Relaxed structures: Pm-3m ScAl3(100) on Fm-3m LaS(100)

1 cell of ScAl3(100) on 1 of LaS(100), with [001] along [011]; the film is strained by +1.7% and +1.7% in the plane and −0.9% along its normal. The learned potential PET-MAD placed the film on the substrate, for up to three pairs of terminations. DFT then relaxed up to 6 Å on each side of the interface, with the rest of the substrate held and the rest of the film rigid, and the same atoms of each slab alone.

The interface (9 Al, 4 La, 4 S and 3 Sc atoms), relaxed in r2SCAN+rVV10:
20
Lattice="4.1477 0 0 0 4.1477 0 0 0 35.84" pbc="T T F"
S 4.146 0.006 6.937
La 2.072 2.08 7.184
La 0 0.004 9.981
S 2.072 2.078 9.99
S 0.002 0.006 12.906
La 2.076 2.08 12.905
La 0.005 0.007 15.825
S 2.079 2.081 15.865
Sc 2.081 2.082 18.546
Al 0.007 0.008 18.936
Al 2.081 0.008 20.744
Al 0.007 2.082 20.744
Al 0.007 0.009 22.796
Sc 2.082 2.082 22.806
Al 2.079 0.008 24.847
Al 0.009 2.084 24.845
Al 0.007 0.01 26.914
Sc 2.079 2.081 26.853
Al 2.084 0.005 28.922
Al 0.006 2.085 28.922

The strained slab of Pm-3m ScAl3(100) alone (9 Al and 3 Sc atoms), relaxed in r2SCAN+rVV10:
12
Lattice="4.1477 0 0 0 4.1477 0 0 0 24" pbc="T T F"
Sc 2.085 2.086 6.924
Al 0.011 0.012 7.023
Al 2.085 0.012 8.943
Al 0.011 2.086 8.943
Al 0.011 0.012 10.981
Sc 2.085 2.085 10.973
Al 2.083 0.01 13.005
Al 0.013 2.086 13.003
Sc 2.083 2.084 15.011
Al 0.011 0.013 15.072
Al 2.087 0.008 17.079
Al 0.009 2.088 17.08

The interface (9 Al, 4 La, 4 S and 3 Sc atoms), relaxed in r2SCAN+rVV10:
20
Lattice="4.1477 0 0 0 4.1477 0 0 0 35.84" pbc="T T F"
S 4.146 0.006 6.85
La 2.072 2.08 7.097
La 0 0.004 9.895
S 2.072 2.078 9.903
La 2.075 2.077 12.801
S 0.002 0.004 12.927
S 2.078 2.077 15.596
La 0.005 0.003 16.182
Al 2.08 0.003 18.823
Al 0.006 2.077 18.823
Al 2.08 2.077 20.814
Sc 0.007 0.003 20.919
Al 2.081 0.003 22.962
Al 0.007 2.077 22.962
Sc 0.007 0.002 24.979
Al 2.082 2.077 24.991
Al 2.083 0.006 27.04
Al 0.008 2.077 27.04
Sc 0.007 0.003 29.025
Al 2.082 2.078 29.048

The strained slab of Pm-3m ScAl3(100) alone (9 Al and 3 Sc atoms), relaxed in r2SCAN+rVV10:
12
Lattice="4.1477 0 0 0 4.1477 0 0 0 24" pbc="T T F"
Al 2.094 0.001 6.901
Al 0.021 2.074 6.901
Al 2.094 2.075 8.899
Sc 0.02 0.001 8.962
Al 2.094 0.001 10.999
Al 0.02 2.074 10.999
Sc 0.02 0 13.013
Al 2.095 2.075 13.025
Al 2.095 0.004 15.074
Al 0.021 2.075 15.074
Sc 0.02 0.001 17.059
Al 2.095 2.076 17.082
